Relaxed structures from a DFT study of these cases:
- a 2-atom Au cluster on bare Ge(100), with buckled dimers (p(2×2))
- a single Au adatom on bare Ge(100), with buckled dimers (p(2×2))
- a 3-atom Au cluster on bare Ge(100), with buckled dimers (p(2×2))
- a 4-atom Au cluster on bare Ge(100), with buckled dimers (p(2×2))
- a 5-atom Au cluster on bare Ge(100), with buckled dimers (p(2×2))
- a 6-atom Au cluster on bare Ge(100), with buckled dimers (p(2×2))

They can include metastable forms and reference structures, such as a clean host or a free molecule. Learned potentials proposed many of the starting structures, and made any amorphous part.

A slab (Au5Ge56H16), relaxed in rev-vdW-DF2 with the first 32 atoms held:
77
Lattice="11.3135 0 0 0 11.3135 0 0 0 28.2" pbc="T T F"
H 3.683 0.842 2.007
H 9.322 0.855 2
H 4.815 1.974 2.007
H 10.459 1.992 2
H 0.855 3.665 2
H 6.499 3.683 2.007
H 1.992 4.802 2
H 7.63 4.815 2.007
H 3.665 6.512 2
H 9.34 6.499 2.007
H 4.802 7.648 2
H 10.472 7.63 2.007
H 0.842 9.34 2.007
H 6.512 9.322 2
H 1.974 10.472 2.007
H 7.648 10.459 2
Ge 2.828 0 2.938
Ge 8.485 0 2.938
Ge 0 2.828 2.938
Ge 5.657 2.828 2.938
Ge 2.828 5.657 2.938
Ge 8.485 5.657 2.938
Ge 0 8.485 2.938
Ge 5.657 8.485 2.938
Ge 1.414 1.414 4.352
Ge 7.071 1.414 4.352
Ge 4.243 4.242 4.352
Ge 9.899 4.242 4.352
Ge 1.414 7.071 4.352
Ge 7.071 7.071 4.352
Ge 4.243 9.899 4.352
Ge 9.899 9.899 4.352
Ge 11.295 0.025 5.809
Ge 2.812 2.847 5.796
Ge 8.508 2.811 5.809
Ge 0.013 5.645 5.795
Ge 5.63 5.684 5.814
Ge 2.854 8.462 5.814
Ge 8.45 8.511 5.796
Ge 5.674 11.288 5.797
Ge 4.24 1.406 7.163
Ge 7.082 4.255 7.181
Ge 9.885 7.076 7.157
Ge 1.426 9.917 7.181
Ge 9.888 1.405 7.332
Ge 1.41 4.245 7.291
Ge 4.245 7.077 7.35
Ge 7.061 9.899 7.313
Ge 5.654 2.839 8.571
Ge 8.467 5.688 8.616
Ge 0.006 8.486 8.566
Ge 2.851 11.302 8.623
Ge 11.312 2.839 8.82
Ge 2.798 5.635 8.828
Ge 5.673 8.504 8.872
Ge 8.475 11.302 8.851
Ge 4.267 4.123 10.127
Ge 1.287 7.104 10.128
Ge 6.823 1.297 10.21
Ge 1.538 1.447 10.213
Ge 9.911 4.375 10.209
Ge 7.266 7.141 10.216
Ge 9.781 9.648 10.204
Ge 4.304 10.095 10.217
Ge 7.763 3.455 11.035
Ge 0.617 10.612 11.027
Ge 6.056 5.299 11.44
Ge 2.452 8.901 11.44
Ge 3.458 2.252 11.64
Ge 10.722 6.295 11.63
Ge 5.253 0.355 12.016
Ge 8.836 8.093 12.022
Au 2.777 3.674 13.461
Au 4.814 5.65 13.467
Au 0.809 5.663 13.484
Au 2.801 7.682 13.482
Au 2.838 5.693 15.366

A slab (Au6Ge56H16), relaxed in r2SCAN+rVV10 with the first 32 atoms held:
78
Lattice="11.3135 0 0 0 11.3135 0 0 0 28.2" pbc="T T F"
H 3.683 0.842 2.007
H 9.322 0.855 2
H 4.815 1.974 2.007
H 10.459 1.992 2
H 0.855 3.665 2
H 6.499 3.683 2.007
H 1.992 4.802 2
H 7.63 4.815 2.007
H 3.665 6.512 2
H 9.34 6.499 2.007
H 4.802 7.648 2
H 10.472 7.63 2.007
H 0.842 9.34 2.007
H 6.512 9.322 2
H 1.974 10.472 2.007
H 7.648 10.459 2
Ge 2.828 0 2.938
Ge 8.485 0 2.938
Ge 0 2.828 2.938
Ge 5.657 2.828 2.938
Ge 2.828 5.657 2.938
Ge 8.485 5.657 2.938
Ge 0 8.485 2.938
Ge 5.657 8.485 2.938
Ge 1.414 1.414 4.352
Ge 7.071 1.414 4.352
Ge 4.243 4.242 4.352
Ge 9.899 4.242 4.352
Ge 1.414 7.071 4.352
Ge 7.071 7.071 4.352
Ge 4.243 9.899 4.352
Ge 9.899 9.899 4.352
Ge 2.797 2.857 5.748
Ge 5.685 11.288 5.748
Ge 11.303 0 5.771
Ge 8.499 2.824 5.771
Ge 0.018 5.633 5.756
Ge 5.618 5.694 5.759
Ge 2.87 8.444 5.759
Ge 8.463 8.512 5.757
Ge 4.24 1.415 7.051
Ge 7.053 4.284 7.095
Ge 9.898 7.073 7.086
Ge 1.435 9.854 7.096
Ge 9.901 1.413 7.242
Ge 1.42 4.253 7.25
Ge 7.062 9.891 7.25
Ge 4.244 7.07 7.3
Ge 5.623 2.854 8.415
Ge 2.862 11.286 8.417
Ge 8.418 5.75 8.477
Ge 0.068 8.392 8.478
Ge 0.009 2.83 8.684
Ge 8.476 11.311 8.684
Ge 2.823 5.636 8.768
Ge 5.661 8.506 8.768
Ge 1.567 1.368 9.925
Ge 6.916 1.459 9.924
Ge 9.833 4.382 9.906
Ge 9.966 9.759 9.905
Ge 4.317 4.146 10.054
Ge 4.168 9.996 10.057
Ge 1.323 7.05 10.161
Ge 7.162 7.093 10.158
Ge 7.952 3.344 11.126
Ge 0.532 10.797 11.129
Ge 6.191 5.133 11.308
Ge 2.295 9.008 11.314
Ge 5.181 0.503 11.41
Ge 3.304 2.324 11.408
Ge 10.776 6.053 11.514
Ge 9.022 8.089 11.513
Au 10.286 3.875 12.691
Au 9.516 10.27 12.686
Au 1.585 3.288 12.806
Au 6.904 10.855 12.807
Au 11.22 1.105 12.879
Au 8.578 1.728 12.88

A slab (Au6Ge56H16), relaxed in r2SCAN+rVV10 with the first 32 atoms held:
78
Lattice="11.3135 0 0 0 11.3135 0 0 0 28.2" pbc="T T F"
H 3.683 0.842 2.007
H 9.322 0.855 2
H 4.815 1.974 2.007
H 10.459 1.992 2
H 0.855 3.665 2
H 6.499 3.683 2.007
H 1.992 4.802 2
H 7.63 4.815 2.007
H 3.665 6.512 2
H 9.34 6.499 2.007
H 4.802 7.648 2
H 10.472 7.63 2.007
H 0.842 9.34 2.007
H 6.512 9.322 2
H 1.974 10.472 2.007
H 7.648 10.459 2
Ge 2.828 0 2.938
Ge 8.485 0 2.938
Ge 0 2.828 2.938
Ge 5.657 2.828 2.938
Ge 2.828 5.657 2.938
Ge 8.485 5.657 2.938
Ge 0 8.485 2.938
Ge 5.657 8.485 2.938
Ge 1.414 1.414 4.352
Ge 7.071 1.414 4.352
Ge 4.243 4.242 4.352
Ge 9.899 4.242 4.352
Ge 1.414 7.071 4.352
Ge 7.071 7.071 4.352
Ge 4.243 9.899 4.352
Ge 9.899 9.899 4.352
Ge 2.884 8.443 5.75
Ge 11.311 0.009 5.762
Ge 8.512 2.805 5.762
Ge 2.792 2.868 5.76
Ge 0.005 5.636 5.761
Ge 5.63 5.675 5.76
Ge 8.449 8.517 5.757
Ge 5.67 11.3 5.762
Ge 4.218 1.419 7.09
Ge 7.078 4.258 7.095
Ge 9.891 7.095 7.083
Ge 1.454 9.867 7.068
Ge 9.906 1.406 7.239
Ge 1.406 4.258 7.261
Ge 4.256 7.054 7.275
Ge 7.048 9.9 7.254
Ge 0.07 8.438 8.425
Ge 2.81 0.01 8.472
Ge 5.662 2.824 8.465
Ge 8.47 5.687 8.476
Ge 11.296 2.833 8.693
Ge 2.78 5.708 8.736
Ge 8.518 11.266 8.677
Ge 5.637 8.504 8.753
Ge 10.003 9.745 9.909
Ge 1.424 1.32 9.993
Ge 7.045 1.438 10.005
Ge 4.247 4.178 10.019
Ge 9.834 4.345 9.965
Ge 7.222 7.143 10.137
Ge 1.376 7.226 10.099
Ge 3.981 9.795 10.099
Ge 4.963 0.548 10.903
Ge 6.325 5.029 10.947
Ge 3.247 2.336 11.315
Ge 8.066 3.254 11.317
Ge 10.853 6.126 11.331
Ge 0.525 10.689 11.278
Ge 9.134 8.003 11.487
Ge 2.332 8.87 11.767
Au 9.778 9.839 12.934
Au 1.908 2.72 13.249
Au 11.24 0.72 13.265
Au 9.349 2.807 13.261
Au 0.028 4.804 13.262
Au 11.305 2.767 15.12

A slab (Au6Ge56H16), relaxed in r2SCAN+rVV10 with the first 32 atoms held:
78
Lattice="11.3135 0 0 0 11.3135 0 0 0 28.2" pbc="T T F"
H 3.683 0.842 2.007
H 9.322 0.855 2
H 4.815 1.974 2.007
H 10.459 1.992 2
H 0.855 3.665 2
H 6.499 3.683 2.007
H 1.992 4.802 2
H 7.63 4.815 2.007
H 3.665 6.512 2
H 9.34 6.499 2.007
H 4.802 7.648 2
H 10.472 7.63 2.007
H 0.842 9.34 2.007
H 6.512 9.322 2
H 1.974 10.472 2.007
H 7.648 10.459 2
Ge 2.828 0 2.938
Ge 8.485 0 2.938
Ge 0 2.828 2.938
Ge 5.657 2.828 2.938
Ge 2.828 5.657 2.938
Ge 8.485 5.657 2.938
Ge 0 8.485 2.938
Ge 5.657 8.485 2.938
Ge 1.414 1.414 4.352
Ge 7.071 1.414 4.352
Ge 4.243 4.242 4.352
Ge 9.899 4.242 4.352
Ge 1.414 7.071 4.352
Ge 7.071 7.071 4.352
Ge 4.243 9.899 4.352
Ge 9.899 9.899 4.352
Ge 0.022 5.631 5.748
Ge 8.447 8.514 5.746
Ge 11.312 0.02 5.765
Ge 8.514 2.788 5.76
Ge 2.802 2.851 5.757
Ge 5.648 5.659 5.763
Ge 2.829 8.508 5.77
Ge 5.683 11.281 5.764
Ge 9.889 7.076 7.05
Ge 4.223 1.393 7.083
Ge 7.059 4.18 7.108
Ge 1.404 4.235 7.244
Ge 4.255 7.111 7.193
Ge 1.427 9.958 7.174
Ge 9.916 1.399 7.253
Ge 7.083 9.901 7.267
Ge 8.517 5.604 8.397
Ge 11.248 8.519 8.435
Ge 5.658 2.725 8.491
Ge 2.874 0.061 8.598
Ge 2.791 5.75 8.598
Ge 11.3 2.825 8.734
Ge 5.655 8.481 8.698
Ge 8.535 11.289 8.731
Ge 4.248 4.216 9.823
Ge 7.222 6.997 9.899
Ge 1.256 7.149 9.917
Ge 9.832 4.329 10.027
Ge 6.993 1.355 10.072
Ge 9.95 9.775 10.111
Ge 4.227 9.97 10.088
Ge 1.423 1.359 10.156
Ge 6.197 5.064 11.081
Ge 7.97 3.284 11.259
Ge 2.351 8.885 11.263
Ge 2.803 3.052 11.428
Ge 10.922 6.059 11.415
Ge 0.553 10.697 11.398
Ge 8.901 7.92 11.474
Ge 5.701 11.227 11.626
Au 1.558 4.961 12.508
Au 7.157 9.403 12.479
Au 4.577 1.867 12.646
Au 6.084 6.899 12.775
Au 3.391 7.321 12.765
Au 4.323 4.722 12.902

A slab (Au6Ge56H16), relaxed in PBEsol with the first 32 atoms held:
78
Lattice="11.3135 0 0 0 11.3135 0 0 0 28.2" pbc="T T F"
H 3.683 0.842 2.007
H 9.322 0.855 2
H 4.815 1.974 2.007
H 10.459 1.992 2
H 0.855 3.665 2
H 6.499 3.683 2.007
H 1.992 4.802 2
H 7.63 4.815 2.007
H 3.665 6.512 2
H 9.34 6.499 2.007
H 4.802 7.648 2
H 10.472 7.63 2.007
H 0.842 9.34 2.007
H 6.512 9.322 2
H 1.974 10.472 2.007
H 7.648 10.459 2
Ge 2.828 0 2.938
Ge 8.485 0 2.938
Ge 0 2.828 2.938
Ge 5.657 2.828 2.938
Ge 2.828 5.657 2.938
Ge 8.485 5.657 2.938
Ge 0 8.485 2.938
Ge 5.657 8.485 2.938
Ge 1.414 1.414 4.352
Ge 7.071 1.414 4.352
Ge 4.243 4.242 4.352
Ge 9.899 4.242 4.352
Ge 1.414 7.071 4.352
Ge 7.071 7.071 4.352
Ge 4.243 9.899 4.352
Ge 9.899 9.899 4.352
Ge 2.798 2.855 5.748
Ge 5.683 11.292 5.749
Ge 11.297 0.004 5.779
Ge 8.506 2.818 5.779
Ge 0.014 5.632 5.76
Ge 5.631 5.685 5.772
Ge 2.857 8.453 5.772
Ge 8.469 8.513 5.762
Ge 4.242 1.419 7.061
Ge 7.071 4.275 7.129
Ge 9.905 7.077 7.104
Ge 1.421 9.867 7.133
Ge 1.409 4.239 7.242
Ge 7.071 9.906 7.242
Ge 9.901 1.411 7.262
Ge 4.243 7.069 7.29
Ge 2.842 0.006 8.454
Ge 5.647 2.828 8.454
Ge 8.447 5.735 8.532
Ge 0.048 8.412 8.547
Ge 0.016 2.83 8.707
Ge 2.813 5.631 8.734
Ge 5.667 8.511 8.731
Ge 8.468 11.308 8.708
Ge 1.567 1.393 9.998
Ge 6.918 1.434 9.997
Ge 9.925 4.427 9.972
Ge 9.864 9.708 9.979
Ge 4.219 4.082 10.053
Ge 4.254 10.053 10.051
Ge 1.267 6.925 10.196
Ge 7.213 7.204 10.177
Ge 6.291 5.057 10.861
Ge 2.185 9.077 10.872
Ge 0.455 10.815 11.149
Ge 8.025 3.325 11.151
Ge 5.184 0.516 11.54
Ge 3.294 2.31 11.55
Ge 10.785 6.035 11.732
Ge 9.001 8.084 11.728
Au 10.245 3.775 12.719
Au 9.528 10.35 12.704
Au 11.229 1.141 12.922
Au 8.539 1.674 12.924
Au 1.534 3.309 12.864
Au 6.925 10.819 12.87

A slab (Au6Ge56H16, net moment 1 μB), relaxed in rev-vdW-DF2 with the first 32 atoms held:
78
Lattice="11.3135 0 0 0 11.3135 0 0 0 28.2" pbc="T T F"
H 3.683 0.842 2.007
H 9.322 0.855 2
H 4.815 1.974 2.007
H 10.459 1.992 2
H 0.855 3.665 2
H 6.499 3.683 2.007
H 1.992 4.802 2
H 7.63 4.815 2.007
H 3.665 6.512 2
H 9.34 6.499 2.007
H 4.802 7.648 2
H 10.472 7.63 2.007
H 0.842 9.34 2.007
H 6.512 9.322 2
H 1.974 10.472 2.007
H 7.648 10.459 2
Ge 2.828 0 2.938
Ge 8.485 0 2.938
Ge 0 2.828 2.938
Ge 5.657 2.828 2.938
Ge 2.828 5.657 2.938
Ge 8.485 5.657 2.938
Ge 0 8.485 2.938
Ge 5.657 8.485 2.938
Ge 1.414 1.414 4.352
Ge 7.071 1.414 4.352
Ge 4.243 4.242 4.352
Ge 9.899 4.242 4.352
Ge 1.414 7.071 4.352
Ge 7.071 7.071 4.352
Ge 4.243 9.899 4.352
Ge 9.899 9.899 4.352
Ge 11.302 0 5.809
Ge 8.496 2.829 5.805
Ge 2.8 2.852 5.794
Ge 0.019 5.632 5.802
Ge 5.617 5.694 5.802
Ge 2.872 8.443 5.797
Ge 8.469 8.512 5.802
Ge 5.681 11.291 5.797
Ge 4.25 1.426 7.148
Ge 7.058 4.282 7.17
Ge 9.9 7.069 7.171
Ge 1.44 9.86 7.168
Ge 9.899 1.417 7.296
Ge 1.425 4.251 7.323
Ge 7.059 9.889 7.323
Ge 4.239 7.071 7.369
Ge 2.836 11.31 8.539
Ge 5.631 2.868 8.554
Ge 8.395 5.772 8.594
Ge 0.083 8.396 8.594
Ge 8.478 0.013 8.806
Ge 11.297 2.842 8.812
Ge 2.852 5.605 8.902
Ge 5.672 8.489 8.898
Ge 9.951 9.754 10.038
Ge 1.546 1.397 10.09
Ge 6.948 1.482 10.096
Ge 9.784 4.375 10.053
Ge 4.46 4.247 10.245
Ge 4.136 9.969 10.182
Ge 1.319 7.012 10.299
Ge 7.051 6.966 10.334
Ge 7.826 3.478 11.384
Ge 0.544 10.77 11.367
Ge 5.176 0.491 11.584
Ge 3.33 2.377 11.572
Ge 2.319 8.952 11.579
Ge 10.743 6.069 11.723
Ge 8.961 8.088 11.687
Ge 6.037 5.27 12.013
Au 10.28 3.859 12.865
Au 9.555 10.235 12.905
Au 8.549 1.71 13.001
Au 6.902 10.79 12.984
Au 11.228 1.116 13.106
Au 1.623 3.3 13.054

A slab (Au6Ge56H16), relaxed in PBEsol with the first 32 atoms held:
78
Lattice="11.3135 0 0 0 11.3135 0 0 0 28.2" pbc="T T F"
H 3.683 0.842 2.007
H 9.322 0.855 2
H 4.815 1.974 2.007
H 10.459 1.992 2
H 0.855 3.665 2
H 6.499 3.683 2.007
H 1.992 4.802 2
H 7.63 4.815 2.007
H 3.665 6.512 2
H 9.34 6.499 2.007
H 4.802 7.648 2
H 10.472 7.63 2.007
H 0.842 9.34 2.007
H 6.512 9.322 2
H 1.974 10.472 2.007
H 7.648 10.459 2
Ge 2.828 0 2.938
Ge 8.485 0 2.938
Ge 0 2.828 2.938
Ge 5.657 2.828 2.938
Ge 2.828 5.657 2.938
Ge 8.485 5.657 2.938
Ge 0 8.485 2.938
Ge 5.657 8.485 2.938
Ge 1.414 1.414 4.352
Ge 7.071 1.414 4.352
Ge 4.243 4.242 4.352
Ge 9.899 4.242 4.352
Ge 1.414 7.071 4.352
Ge 7.071 7.071 4.352
Ge 4.243 9.899 4.352
Ge 9.899 9.899 4.352
Ge -0.001 0.007 5.766
Ge 8.512 2.806 5.768
Ge 2.791 2.868 5.766
Ge 0.001 5.639 5.769
Ge 5.633 5.674 5.764
Ge 2.887 8.442 5.755
Ge 8.448 8.517 5.764
Ge 5.668 11.299 5.764
Ge 4.218 1.418 7.101
Ge 7.076 4.256 7.109
Ge 9.883 7.092 7.104
Ge 1.459 9.869 7.079
Ge 9.906 1.402 7.244
Ge 1.405 4.26 7.268
Ge 4.26 7.052 7.283
Ge 7.044 9.9 7.261
Ge 0.073 8.437 8.443
Ge 2.809 0.015 8.498
Ge 5.661 2.819 8.481
Ge 8.453 5.69 8.515
Ge 11.292 2.833 8.698
Ge 2.78 5.713 8.745
Ge 8.518 11.263 8.687
Ge 5.635 8.507 8.768
Ge 10.003 9.746 9.933
Ge 1.421 1.336 10.02
Ge 7.045 1.434 10.019
Ge 4.263 4.191 10.022
Ge 9.833 4.335 9.987
Ge 1.389 7.234 10.124
Ge 3.958 9.774 10.12
Ge 7.235 7.179 10.181
Ge 4.944 0.544 10.89
Ge 6.353 5.039 10.948
Ge 3.258 2.353 11.329
Ge 8.069 3.244 11.347
Ge 0.541 10.685 11.305
Ge 10.868 6.112 11.351
Ge 9.166 7.997 11.537
Ge 2.332 8.864 11.82
Au 9.85 9.858 12.932
Au 11.266 0.748 13.288
Au 1.907 2.723 13.262
Au 9.375 2.809 13.283
Au 0.033 4.778 13.278
Au 0.008 2.77 15.139

A slab (Au6Ge56H16), relaxed in rev-vdW-DF2 with the first 32 atoms held:
78
Lattice="11.3135 0 0 0 11.3135 0 0 0 28.2" pbc="T T F"
H 3.683 0.842 2.007
H 9.322 0.855 2
H 4.815 1.974 2.007
H 10.459 1.992 2
H 0.855 3.665 2
H 6.499 3.683 2.007
H 1.992 4.802 2
H 7.63 4.815 2.007
H 3.665 6.512 2
H 9.34 6.499 2.007
H 4.802 7.648 2
H 10.472 7.63 2.007
H 0.842 9.34 2.007
H 6.512 9.322 2
H 1.974 10.472 2.007
H 7.648 10.459 2
Ge 2.828 0 2.938
Ge 8.485 0 2.938
Ge 0 2.828 2.938
Ge 5.657 2.828 2.938
Ge 2.828 5.657 2.938
Ge 8.485 5.657 2.938
Ge 0 8.485 2.938
Ge 5.657 8.485 2.938
Ge 1.414 1.414 4.352
Ge 7.071 1.414 4.352
Ge 4.243 4.242 4.352
Ge 9.899 4.242 4.352
Ge 1.414 7.071 4.352
Ge 7.071 7.071 4.352
Ge 4.243 9.899 4.352
Ge 9.899 9.899 4.352
Ge 0 0.007 5.795
Ge 8.51 2.808 5.799
Ge 2.794 2.864 5.798
Ge 0.002 5.639 5.795
Ge 5.634 5.671 5.792
Ge 2.882 8.444 5.785
Ge 8.453 8.514 5.794
Ge 5.669 11.301 5.794
Ge 1.455 9.87 7.142
Ge 4.223 1.416 7.168
Ge 7.078 4.261 7.173
Ge 9.894 7.094 7.165
Ge 9.909 1.405 7.297
Ge 1.403 4.258 7.32
Ge 4.258 7.05 7.331
Ge 7.05 9.904 7.312
Ge 0.077 8.439 8.541
Ge 2.809 0.01 8.589
Ge 5.666 2.821 8.58
Ge 8.46 5.696 8.597
Ge 11.293 2.834 8.787
Ge 2.779 5.708 8.821
Ge 5.632 8.509 8.836
Ge 8.527 11.262 8.767
Ge 1.412 1.324 10.135
Ge 7.058 1.425 10.139
Ge 4.245 4.188 10.145
Ge 9.836 4.343 10.102
Ge 9.998 9.745 10.055
Ge 1.403 7.229 10.24
Ge 3.963 9.759 10.231
Ge 7.214 7.175 10.278
Ge 4.968 0.523 11.066
Ge 6.319 5.048 11.131
Ge 3.243 2.343 11.481
Ge 8.077 3.243 11.496
Ge 10.867 6.121 11.496
Ge 0.532 10.679 11.458
Ge 9.129 8.018 11.679
Ge 2.358 8.837 11.985
Au 9.763 9.849 13.168
Au 11.264 0.733 13.472
Au 1.94 2.741 13.466
Au 9.35 2.824 13.481
Au 0.043 4.833 13.476
Au 0.009 2.787 15.367
